Relaxed structures: Si0.09375Ge0.90625/Si0.3125Ge0.6875 on Si0.375Ge0.625(001)

Each layer is strained to the substrate's lattice, and an alloy is one quasirandom cell.

A superlattice of the two layers (Ge76Si20), relaxed in r2SCAN:
96
Lattice="7.8743 0 0 0 7.8743 0 0 0 33.7554" pbc="T T T"
Si 0.021 0.009 0.749
Ge 3.914 0.029 0.714
Ge 0 3.929 0.716
Ge 3.937 3.907 0.68
Si 1.95 0.006 2.099
Ge 5.925 0.032 2.121
Ge 1.976 3.932 2.118
Ge 5.898 3.905 2.134
Ge 1.967 1.938 3.512
Si 5.906 1.965 3.533
Ge 1.969 5.937 3.504
Ge 5.904 5.909 3.526
Ge 3.96 1.961 4.924
Ge 7.85 1.966 4.925
Ge 0.004 5.909 4.943
Ge 3.932 5.913 4.946
Ge 3.941 0.005 6.369
Ge 7.87 0.004 6.365
Ge 0 3.933 6.361
Ge 3.937 3.933 6.365
Ge 1.968 0.005 7.788
Ge 5.907 0 7.793
Ge 1.964 3.933 7.794
Ge 5.911 3.937 7.8
Ge 1.964 1.965 9.222
Ge 5.911 1.96 9.226
Ge 1.965 5.909 9.22
Ge 5.911 5.914 9.225
Ge 3.935 1.963 10.642
Ge 3.939 5.91 10.647
Ge 0.004 1.937 10.661
Ge 0 5.937 10.665
Si 0.021 0.003 12.073
Ge 3.914 0.003 12.084
Ge 3.944 3.933 12.063
Ge 7.868 3.934 12.054
Si 1.936 0 13.443
Ge 5.939 0.027 13.467
Ge 1.963 3.937 13.467
Ge 5.913 3.91 13.502
Ge 1.955 1.936 14.85
Si 5.919 1.956 14.884
Ge 1.949 5.938 14.854
Ge 5.925 5.917 14.889
Ge 3.955 1.954 16.246
Ge 7.856 1.959 16.296
Ge 0.01 5.915 16.336
Ge 3.928 5.921 16.269
Si 0.021 0.015 17.708
Ge 3.914 0.006 17.703
Si 0.002 3.922 17.676
Ge 3.935 3.932 17.669
Si 1.944 0.016 19.069
Ge 5.931 0.008 19.079
Ge 1.939 3.923 19.072
Ge 5.935 3.93 19.074
Ge 1.984 1.938 20.499
Ge 5.888 1.966 20.521
Ge 1.954 5.937 20.451
Ge 5.92 5.908 20.492
Ge 0.003 1.939 21.935
Si 3.932 1.965 21.895
Ge 0.012 5.937 21.917
Ge 3.925 5.91 21.883
Ge 3.931 0.027 23.295
Ge 0.011 3.948 23.316
Ge 3.926 3.911 23.29
Si 0.006 7.865 23.32
Ge 1.942 0.003 24.726
Ge 1.969 3.934 24.75
Ge 5.904 3.962 24.723
Ge 5.931 7.849 24.7
Si 1.933 1.965 26.113
Ge 5.944 1.96 26.118
Si 1.986 5.91 26.107
Si 5.889 5.914 26.111
Si 3.934 5.914 27.436
Si 0.031 1.965 27.508
Ge 3.907 1.96 27.459
Ge 0.005 5.909 27.485
Si 0.005 3.913 28.844
Ge 3.934 3.969 28.837
Si 0.031 0.023 28.861
Ge 3.906 7.842 28.857
Ge 5.931 0.006 30.225
Ge 1.94 3.939 30.244
Ge 5.935 3.931 30.242
Si 1.945 7.872 30.237
Ge 1.989 1.936 31.647
Ge 1.948 5.937 31.641
Ge 5.883 1.957 31.678
Ge 5.926 5.917 31.654
Si 3.927 1.957 33.049
Ge 3.935 5.916 33.049
Ge 0.008 1.931 33.08
Ge 0.002 5.943 33.104
